Relaxed structures from a DFT study of gaseous SiH2(CF3); name: dihydrido(trifluoromethyl)silicon

They can include metastable forms and fragments. An ion may have rearranged or come apart. Learned potentials proposed many of the starting structures.

The neutral form of SiH2(CF3) (1 C, 3 F, 2 H and 1 Si atoms, doublet), relaxed in ωB97X-D3(BJ):
7
pbc="F F F"
Si -1.202 0.071 -0.146
H -1.709 -0.964 0.785
H -1.504 1.45 0.307
F 1.108 -1.331 -0.646
C 0.725 -0.106 -0.224
F 1.298 0.084 0.988
F 1.282 0.795 -1.063

The cation of SiH2(CF3) (1 C, 3 F, 2 H and 1 Si atoms, charge +1, singlet), relaxed in ωB97X-D3(BJ):
7
pbc="F F F"
Si 0.901 0.061 0.254
H 0.813 0.735 1.554
H 1.5 0.759 -0.886
F -1.724 1.01 -0.529
C -1.037 -0.012 -0.292
F 1.223 -1.473 0.329
F -1.676 -1.079 -0.43

The anion of SiH2(CF3) (1 C, 3 F, 2 H and 1 Si atoms, charge -1, singlet), relaxed in ωB97X-D3(BJ):
7
pbc="F F F"
Si -1.378 0.136 -0.138
H -1.428 -0.471 1.266
H -1.135 1.569 0.341
F 0.853 -1.554 -0.517
C 0.566 -0.221 -0.309
F 1.38 0.125 0.744
F 1.141 0.417 -1.387
